Relaxed structures: SrPdSb

In SrPdSb, a fraction x of the Sb atoms was replaced by As. Every composition used one cell of 12 atoms with 4 of these sites, and the atoms and the lattice relaxed.

SrPdSb (Cmcm), relaxed in r2SCAN (our DFT code):
{"group": "Cmcm", "cell": {"a": 4.534, "b": 7.823, "c": 9.29}, "sites": [["Pd", "4c", 0, 0.3324, 0.25], ["Sb", "4c", 0, 0.3336, 0.75], ["Sr", "4a", 0, 0, 0]]}

SrPdSb (Cmcm), relaxed in PBEsol (our DFT code):
{"group": "Cmcm", "cell": {"a": 4.498, "b": 7.763, "c": 9.13}, "sites": [["Pd", "4c", 0, 0.3324, 0.25], ["Sb", "4c", 0, 0.3336, 0.75], ["Sr", "4a", 0, 0, 0]]}

SrPdSb (Cmcm), relaxed in vdW-DF2 (VASP):
{"group": "Cmcm", "cell": {"a": 4.707, "b": 8.131, "c": 9.393}, "sites": [["Pd", "4c", 0, 0.3326, 0.25], ["Sb", "4c", 0, 0.3336, 0.75], ["Sr", "4a", 0, 0, 0]]}

SrPdSb (Cmcm), relaxed in r2SCAN+rVV10 (our DFT code):
{"group": "Cmcm", "cell": {"a": 4.52, "b": 7.793, "c": 9.199}, "sites": [["Pd", "4c", 0, 0.3322, 0.25], ["Sb", "4c", 0, 0.3336, 0.75], ["Sr", "4a", 0, 0, 0]]}

SrPdSb (Cmcm), relaxed in HSE06 (our DFT code):
{"group": "Cmcm", "cell": {"a": 4.526, "b": 7.807, "c": 9.345}, "sites": [["Pd", "4c", 0, 0.3324, 0.25], ["Sb", "4c", 0, 0.3334, 0.75], ["Sr", "4a", 0, 0, 0]]}

SrPdSb (Cmcm), relaxed in optB88-vdW (CP2K):
{"group": "Cmcm", "cell": {"a": 4.625, "b": 7.995, "c": 9.092}, "sites": [["Pd", "4c", 0, 0.3328, 0.25], ["Sb", "4c", 0, 0.3335, 0.75], ["Sr", "4a", 0, 0, 0]]}

Sr4Pd4Sb3As (Imm2), relaxed in PBEsol (our DFT code):
{"group": "Imm2", "cell": {"a": 4.435, "b": 18.125, "c": 7.669}, "sites": [["As", "2b", 0, 0.5, 0.3278], ["Pd", "2a", 0, 0, 0.6797], ["Pd", "2b", 0, 0.5, 0.6515], ["Pd", "4d", 0, 0.2488, 0.3336], ["Sb", "2a", 0, 0, 0.3361], ["Sb", "4d", 0, 0.2532, 0.6673], ["Sr", "4d", 0, 0.1205, 0.9924], ["Sr", "4d", 0, 0.3771, 0.0091]]}

Sr4Pd4Sb3As (Imm2), relaxed in r2SCAN+rVV10 (our DFT code):
{"group": "Imm2", "cell": {"a": 4.458, "b": 18.244, "c": 7.699}, "sites": [["As", "2b", 0, 0.5, 0.672], ["Pd", "2a", 0, 0, 0.3202], ["Pd", "2b", 0, 0.5, 0.3479], ["Pd", "4d", 0, 0.2491, 0.6667], ["Sb", "2a", 0, 0, 0.6638], ["Sb", "4d", 0, 0.2528, 0.3328], ["Sr", "4d", 0, 0.1206, 0.0073], ["Sr", "4d", 0, 0.3772, 0.9913]]}

Sr4Pd4Sb3As (Imm2), relaxed in HSE06 (our DFT code):
{"group": "Imm2", "cell": {"a": 4.467, "b": 18.529, "c": 7.708}, "sites": [["As", "2b", 0, 0.5, 0.3272], ["Pd", "2a", 0, 0, 0.6801], ["Pd", "2b", 0, 0.5, 0.6519], ["Pd", "4d", 0, 0.2487, 0.3333], ["Sb", "2a", 0, 0, 0.3363], ["Sb", "4d", 0, 0.2522, 0.6674], ["Sr", "4d", 0, 0.1208, 0.9932], ["Sr", "4d", 0, 0.3771, 0.0084]]}

Sr4Pd4Sb3As (Imm2), relaxed in optB88-vdW (CP2K):
{"group": "Imm2", "cell": {"a": 4.549, "b": 18.084, "c": 7.901}, "sites": [["As", "2b", 0, 0.5, 0.6725], ["Pd", "2a", 0, 0, 0.3204], ["Pd", "2b", 0, 0.5, 0.3507], ["Pd", "4d", 0, 0.2489, 0.6654], ["Sb", "2a", 0, 0, 0.6642], ["Sb", "4d", 0, 0.254, 0.3324], ["Sr", "4d", 0, 0.1199, 0.0088], ["Sr", "4d", 0, 0.3772, 0.9894]]}

Sr2Pd2SbAs (C2/m), relaxed in PBEsol (our DFT code):
{"group": "C2/m", "cell": {"a": 19.553, "b": 4.365, "c": 7.559, "beta": 112.66}, "sites": [["As", "4i", 0.1229, 0.5, 0.9492], ["Pd", "4i", 0.1238, 0, 0.8037], ["Pd", "4i", 0.1259, 0.5, 0.2755], ["Sb", "4i", 0.1274, 0, 0.4632], ["Sr", "2a", 0, 0, 0], ["Sr", "2d", 0, 0.5, 0.5], ["Sr", "4i", 0.2479, 0, 0.2342]]}

Sr2Pd2SbAs (C2/m), relaxed in vdW-DF2 (VASP):
{"group": "C2/m", "cell": {"a": 20.124, "b": 4.576, "c": 7.94, "beta": 113.08}, "sites": [["As", "4i", 0.1229, 0.5, 0.9493], ["Pd", "4i", 0.1245, 0, 0.803], ["Pd", "4i", 0.1247, 0.5, 0.2746], ["Sb", "4i", 0.1276, 0, 0.463], ["Sr", "2a", 0, 0, 0], ["Sr", "2d", 0, 0.5, 0.5], ["Sr", "4i", 0.2475, 0, 0.2332]]}

Sr2Pd2SbAs (C2/m), relaxed in r2SCAN+rVV10 (our DFT code):
{"group": "C2/m", "cell": {"a": 19.648, "b": 4.389, "c": 7.588, "beta": 112.65}, "sites": [["As", "4i", 0.1231, 0.5, 0.9495], ["Pd", "4i", 0.124, 0, 0.8041], ["Pd", "4i", 0.1257, 0.5, 0.2759], ["Sb", "4i", 0.1272, 0, 0.4632], ["Sr", "2a", 0, 0, 0], ["Sr", "2d", 0, 0.5, 0.5], ["Sr", "4i", 0.248, 0, 0.2345]]}

Sr2Pd2SbAs (C2/m), relaxed in HSE06 (our DFT code):
{"group": "C2/m", "cell": {"a": 19.896, "b": 4.403, "c": 7.59, "beta": 112.39}, "sites": [["As", "4i", 0.1235, 0.5, 0.9487], ["Pd", "4i", 0.1239, 0, 0.8043], ["Pd", "4i", 0.1259, 0.5, 0.2759], ["Sb", "4i", 0.1268, 0, 0.4632], ["Sr", "2a", 0, 0, 0], ["Sr", "2d", 0, 0.5, 0.5], ["Sr", "4i", 0.2482, 0, 0.2349]]}

Sr2Pd2SbAs (C2/m), relaxed in optB88-vdW (CP2K):
{"group": "C2/m", "cell": {"a": 19.616, "b": 4.475, "c": 7.776, "beta": 113.22}, "sites": [["As", "4i", 0.1225, 0.5, 0.9481], ["Pd", "4i", 0.1238, 0, 0.8039], ["Pd", "4i", 0.1256, 0.5, 0.273], ["Sb", "4i", 0.1279, 0, 0.4637], ["Sr", "2a", 0, 0, 0], ["Sr", "2d", 0, 0.5, 0.5], ["Sr", "4i", 0.2474, 0, 0.232]]}

Sr4Pd4SbAs3 (Imm2), relaxed in PBEsol (our DFT code):
{"group": "Imm2", "cell": {"a": 4.314, "b": 17.908, "c": 7.445}, "sites": [["As", "2a", 0, 0, 0.6741], ["As", "4d", 0, 0.2484, 0.3327], ["Pd", "2a", 0, 0, 0.3503], ["Pd", "2b", 0, 0.5, 0.3176], ["Pd", "4d", 0, 0.251, 0.6664], ["Sb", "2b", 0, 0.5, 0.6627], ["Sr", "4d", 0, 0.13, 0.9937], ["Sr", "4d", 0, 0.3718, 0.0048]]}

Sr4Pd4SbAs3 (Imm2), relaxed in r2SCAN+rVV10 (our DFT code):
{"group": "Imm2", "cell": {"a": 4.339, "b": 17.974, "c": 7.475}, "sites": [["As", "2a", 0, 0, 0.6743], ["As", "4d", 0, 0.2485, 0.3326], ["Pd", "2a", 0, 0, 0.35], ["Pd", "2b", 0, 0.5, 0.3174], ["Pd", "4d", 0, 0.2508, 0.6666], ["Sb", "2b", 0, 0.5, 0.6626], ["Sr", "4d", 0, 0.1298, 0.9938], ["Sr", "4d", 0, 0.3718, 0.0048]]}

Sr4Pd4SbAs3 (Imm2), relaxed in HSE06 (our DFT code):
{"group": "Imm2", "cell": {"a": 4.361, "b": 18.224, "c": 7.465}, "sites": [["As", "2a", 0, 0, 0.3233], ["As", "4d", 0, 0.2489, 0.6678], ["Pd", "2a", 0, 0, 0.6493], ["Pd", "2b", 0, 0.5, 0.6838], ["Pd", "4d", 0, 0.2509, 0.3332], ["Sb", "2b", 0, 0.5, 0.338], ["Sr", "4d", 0, 0.1299, 0.0063], ["Sr", "4d", 0, 0.3714, 0.9955]]}

Sr4Pd4SbAs3 (Imm2), relaxed in optB88-vdW (CP2K):
{"group": "Imm2", "cell": {"a": 4.421, "b": 17.906, "c": 7.649}, "sites": [["As", "2a", 0, 0, 0.3254], ["As", "4d", 0, 0.2481, 0.6674], ["Pd", "2a", 0, 0, 0.6479], ["Pd", "2b", 0, 0.5, 0.6831], ["Pd", "4d", 0, 0.251, 0.3339], ["Sb", "2b", 0, 0.5, 0.3375], ["Sr", "4d", 0, 0.1304, 0.0071], ["Sr", "4d", 0, 0.3718, 0.9947]]}

SrPdAs (Cmcm), relaxed in vdW-DF2 (VASP):
{"group": "Cmcm", "cell": {"a": 4.466, "b": 7.717, "c": 9.092}, "sites": [["As", "4c", 0, 0.3334, 0.75], ["Pd", "4c", 0, 0.333, 0.25], ["Sr", "4a", 0, 0, 0]]}

SrPdAs (Cmcm), relaxed in r2SCAN+rVV10 (our DFT code):
{"group": "Cmcm", "cell": {"a": 4.276, "b": 7.372, "c": 8.897}, "sites": [["As", "4c", 0, 0.3332, 0.75], ["Pd", "4c", 0, 0.3327, 0.25], ["Sr", "4a", 0, 0, 0]]}

SrPdAs (Cmcm), relaxed in optB88-vdW (CP2K):
{"group": "Cmcm", "cell": {"a": 4.355, "b": 7.527, "c": 8.886}, "sites": [["As", "4c", 0, 0.3334, 0.75], ["Pd", "4c", 0, 0.333, 0.25], ["Sr", "4a", 0, 0, 0]]}
